Relaxed structures from a DFT study of the Σ13 (31-40) twin boundary in WC-type MoP

They can include metastable forms and reference structures, such as a clean host or a free molecule. Learned potentials proposed many of the starting structures, and made any amorphous part.

One form of the boundary (32 Mo and 32 P atoms), relaxed in r2SCAN:
64
Lattice="3.1813 0 0 0 11.6648 0 0 0 25.1421" pbc="T T T"
P 0.795 0.176 0.233
Mo 2.386 6.889 0.543
P 0.795 8.685 1.028
Mo 2.386 3.78 1.241
P 0.795 5.545 1.836
Mo 2.386 0.633 2.046
P 0.795 2.458 2.51
Mo 2.386 9.098 2.851
P 0.795 10.886 3.28
Mo 2.386 5.994 3.657
P 0.795 7.759 4.191
Mo 2.386 3.006 4.304
Mo 2.386 11.345 5.081
P 0.795 4.855 5.202
P 0.795 1.496 5.302
Mo 2.386 8.194 5.961
P 0.795 10.019 6.42
Mo 0.795 3.043 7.01
P 2.386 1.067 7.342
Mo 0.795 6.153 7.531
P 2.386 4.419 8.17
Mo 0.795 9.185 8.568
P 2.386 7.389 8.839
Mo 0.795 0.724 9.22
P 2.386 10.602 9.689
Mo 0.795 3.897 9.974
P 2.386 2.098 10.477
Mo 0.795 6.968 10.713
P 2.386 5.213 11.292
Mo 0.795 10.152 11.5
P 2.386 8.336 11.979
Mo 0.795 1.63 12.294
P 2.386 11.489 12.804
Mo 0.795 4.775 13.114
P 2.386 2.979 13.6
Mo 0.795 7.885 13.812
P 2.386 6.12 14.407
Mo 0.795 11.032 14.617
P 2.386 9.207 15.081
Mo 0.795 2.567 15.423
P 2.386 0.779 15.851
Mo 0.795 5.671 16.228
P 2.386 3.906 16.762
Mo 0.795 8.659 16.875
Mo 0.795 0.32 17.652
P 2.386 6.81 17.773
P 2.386 10.168 17.873
Mo 0.795 3.471 18.532
P 2.386 1.645 18.991
Mo 2.386 8.622 19.581
P 0.795 10.598 19.913
Mo 2.386 5.512 20.102
P 0.795 7.246 20.741
Mo 2.386 2.48 21.139
P 0.795 4.276 21.41
Mo 2.386 10.941 21.791
P 0.795 1.063 22.26
Mo 2.386 7.768 22.545
P 0.795 9.567 23.048
Mo 2.386 4.697 23.284
P 0.795 6.452 23.863
Mo 2.386 1.513 24.071
P 0.795 3.328 24.55
Mo 2.386 10.035 24.865

One form of the boundary (32 Mo and 32 P atoms), relaxed in r2SCAN:
64
Lattice="3.1813 0 0 0 11.6648 0 0 0 25.1918" pbc="T T T"
Mo 2.386 10.97 0.13
P 0.795 1.104 0.621
Mo 2.386 7.86 0.933
P 0.795 9.648 1.46
Mo 2.386 4.709 1.727
P 0.795 6.516 2.241
Mo 2.386 1.568 2.425
P 0.795 3.354 3.014
Mo 2.386 10.079 3.279
P 0.795 0.223 3.709
Mo 2.386 6.923 4.07
P 0.795 8.752 4.617
Mo 2.386 3.805 4.838
Mo 2.386 0.727 5.424
P 0.795 5.6 5.391
P 0.795 2.424 6.058
Mo 0.795 10.209 6.577
P 2.386 8.377 7.073
Mo 2.386 5.899 7.197
P 2.386 0.008 7.73
Mo 2.386 2.61 7.861
P 0.795 4.361 8.406
Mo 0.795 8.272 8.936
P 2.386 6.511 9.515
Mo 0.795 11.46 9.599
P 2.386 9.687 10.139
Mo 0.795 2.949 10.386
P 2.386 1.192 10.889
Mo 0.795 6.034 11.308
P 2.386 4.226 11.71
Mo 0.795 9.199 11.938
P 2.386 7.429 12.531
Mo 0.795 0.695 12.726
P 2.386 10.56 13.217
Mo 0.795 3.805 13.529
P 2.386 2.017 14.056
Mo 0.795 6.955 14.322
P 2.386 5.149 14.837
Mo 0.795 10.097 15.021
P 2.386 8.311 15.61
Mo 0.795 1.586 15.874
P 2.386 11.442 16.305
Mo 0.795 4.742 16.666
P 2.386 2.913 17.213
Mo 0.795 7.859 17.433
P 2.386 6.065 17.987
Mo 0.795 10.938 18.02
P 2.386 9.241 18.653
Mo 2.386 1.456 19.173
P 0.795 3.288 19.669
Mo 0.795 5.766 19.793
P 0.795 11.657 20.325
Mo 0.795 9.054 20.457
P 2.386 7.304 21.002
Mo 2.386 3.393 21.532
P 0.795 5.153 22.111
Mo 2.386 0.205 22.195
P 0.795 1.978 22.735
Mo 2.386 8.716 22.982
P 0.795 10.473 23.485
Mo 2.386 5.631 23.904
P 0.795 7.439 24.306
Mo 2.386 2.466 24.534
P 0.795 4.236 25.127

One form of the boundary (32 Mo and 32 P atoms), relaxed in r2SCAN:
64
Lattice="3.1813 0 0 0 11.6648 0 0 0 25.2355" pbc="T T T"
P 1.591 1.709 0.24
Mo 0 8.458 0.53
P 1.591 10.272 1.005
Mo 0 5.264 1.297
P 1.591 7.071 1.771
Mo 0 2.15 2.097
P 1.591 3.937 2.587
Mo 0 10.71 2.836
P 1.591 0.804 3.401
Mo 0 7.596 3.544
P 1.591 9.382 4.113
Mo 0 4.424 4.384
P 1.591 6.297 4.863
Mo 0 1.121 5.194
P 1.591 2.949 5.606
Mo 0 9.627 5.959
P 1.591 7.805 6.658
P 1.591 11.323 6.856
Mo 1.591 5.059 6.955
Mo 1.591 1.891 7.75
P 0 3.661 8.175
Mo 0 7.642 8.504
Mo 0 10.919 8.987
P 1.591 5.895 9.157
P 1.591 9.155 9.641
Mo 0 2.31 10.131
P 1.591 0.508 10.428
Mo 0 5.442 10.942
P 1.591 3.645 11.378
Mo 0 8.661 11.498
P 1.591 6.893 12.107
Mo 0 0.059 12.309
P 1.591 9.955 12.858
Mo 0 3.206 13.148
P 1.591 1.392 13.622
Mo 0 6.401 13.915
P 1.591 4.593 14.389
Mo 0 9.515 14.715
P 1.591 7.728 15.204
Mo 0 0.955 15.453
P 1.591 10.861 16.019
Mo 0 4.069 16.161
P 1.591 2.283 16.73
Mo 0 7.241 17.002
P 1.591 5.367 17.481
Mo 0 10.544 17.812
P 1.591 8.716 18.223
Mo 0 2.038 18.576
P 1.591 3.86 19.275
P 1.591 0.342 19.474
Mo 1.591 6.606 19.573
Mo 1.591 9.774 20.368
P 0 8.003 20.793
Mo 0 4.023 21.122
Mo 0 0.746 21.605
P 1.591 5.77 21.775
P 1.591 2.51 22.259
Mo 0 9.355 22.749
P 1.591 11.157 23.046
Mo 0 6.222 23.56
P 1.591 8.02 23.996
Mo 0 3.004 24.116
P 1.591 4.772 24.725
Mo 0 11.605 24.927

The cleaved cell (32 Mo and 32 P atoms, net moment 1.4 μB), relaxed in r2SCAN:
64
Lattice="3.1813 0 0 0 11.6648 0 0 0 38.1421" pbc="T T F"
Mo 0.798 2.774 6.891
P 2.388 0.905 6.968
Mo 0.798 6.034 7.53
P 2.388 4.305 7.78
Mo 0.798 9.243 8.31
P 2.388 7.505 8.485
Mo 0.798 0.752 8.911
P 2.388 10.639 9.392
Mo 0.798 3.916 9.651
P 2.388 2.116 10.192
Mo 0.798 7.014 10.345
P 2.388 5.243 10.956
Mo 0.798 10.142 11.202
P 2.388 8.322 11.681
Mo 0.798 1.618 11.999
P 2.388 11.474 12.501
Mo 0.798 4.781 12.795
P 2.388 2.985 13.284
Mo 0.798 7.889 13.521
P 2.388 6.12 14.091
Mo 0.798 11.036 14.315
P 2.388 9.214 14.784
Mo 0.798 2.578 15.109
P 2.388 0.79 15.543
Mo 0.798 5.677 15.912
P 2.388 3.913 16.451
Mo 0.798 8.659 16.571
Mo 0.798 0.331 17.346
P 2.388 6.806 17.469
P 2.388 10.176 17.564
Mo 0.798 3.475 18.221
P 2.388 1.652 18.686
Mo 2.388 8.633 19.271
P 0.798 10.61 19.603
Mo 2.388 5.517 19.799
P 0.798 7.254 20.429
Mo 2.388 2.5 20.831
P 0.798 4.292 21.121
Mo 2.388 10.959 21.479
P 0.798 1.082 21.952
Mo 2.388 7.785 22.231
P 0.798 9.585 22.732
Mo 2.388 4.704 23
P 0.798 6.475 23.554
Mo 2.388 1.524 23.763
P 0.798 3.33 24.265
Mo 2.388 10.063 24.54
P 0.798 0.196 25.079
Mo 2.388 6.924 25.366
P 0.798 8.734 25.861
Mo 2.388 3.763 26.097
P 0.798 5.545 26.619
Mo 2.388 0.654 26.893
P 0.798 2.45 27.419
Mo 2.388 9.159 27.677
P 0.798 10.965 28.175
Mo 2.388 5.995 28.398
P 0.798 7.772 28.944
Mo 2.388 2.921 29.184
P 0.798 4.758 29.873
Mo 2.388 11.401 29.948
P 0.798 1.566 30.534
Mo 2.388 8.34 30.61
P 0.798 9.993 31.251

The cleaved cell (32 Mo and 32 P atoms, net moment 1 μB), relaxed in r2SCAN:
64
Lattice="3.1813 0 0 0 11.6648 0 0 0 38.1421" pbc="T T F"
P 0.798 1.457 6.294
Mo 2.388 3.146 7.197
Mo 2.388 0.567 7.931
P 0.798 4.838 7.955
P 0.798 10.206 8.668
Mo 2.388 8.378 8.973
Mo 0.798 2.842 9.506
Mo 0.798 6.124 10.096
P 2.388 1.089 10.157
P 2.388 4.322 10.708
Mo 0.798 9.202 11.034
P 2.388 7.403 11.434
Mo 0.798 0.699 11.949
P 2.388 10.56 12.308
Mo 0.798 3.875 12.544
P 2.388 2.113 13.139
Mo 0.798 6.98 13.298
P 2.388 5.217 13.855
Mo 0.798 10.11 14.113
P 2.388 8.304 14.599
Mo 0.798 1.615 14.927
P 2.388 11.465 15.41
Mo 0.798 4.764 15.681
P 2.388 2.974 16.22
Mo 0.798 7.853 16.424
P 2.388 6.084 17.002
Mo 0.798 11.011 17.218
P 2.388 9.183 17.686
Mo 0.798 2.551 18.041
P 2.388 0.759 18.455
Mo 0.798 5.652 18.831
P 2.388 3.892 19.377
Mo 0.798 8.641 19.478
Mo 0.798 0.303 20.257
P 2.388 6.79 20.373
P 2.388 10.151 20.476
Mo 0.798 3.446 21.144
P 2.388 1.622 21.605
Mo 2.388 8.601 22.183
P 0.798 10.576 22.515
Mo 2.388 5.484 22.719
P 0.798 7.22 23.338
Mo 2.388 2.46 23.751
P 0.798 4.255 24.039
Mo 2.388 10.909 24.39
P 0.798 1.033 24.869
Mo 2.388 7.754 25.132
P 0.798 9.55 25.66
Mo 2.388 4.678 25.917
P 0.798 6.45 26.471
Mo 2.388 1.48 26.68
P 0.798 3.282 27.161
Mo 2.388 10.033 27.475
P 0.798 0.17 28.011
Mo 2.388 6.888 28.294
P 0.798 8.693 28.77
Mo 2.388 3.719 28.958
P 0.798 5.484 29.532
Mo 2.388 0.634 29.78
P 0.798 2.486 30.435
Mo 2.388 9.117 30.539
P 0.798 10.952 31.129
Mo 2.388 6.058 31.199
P 0.798 7.71 31.848
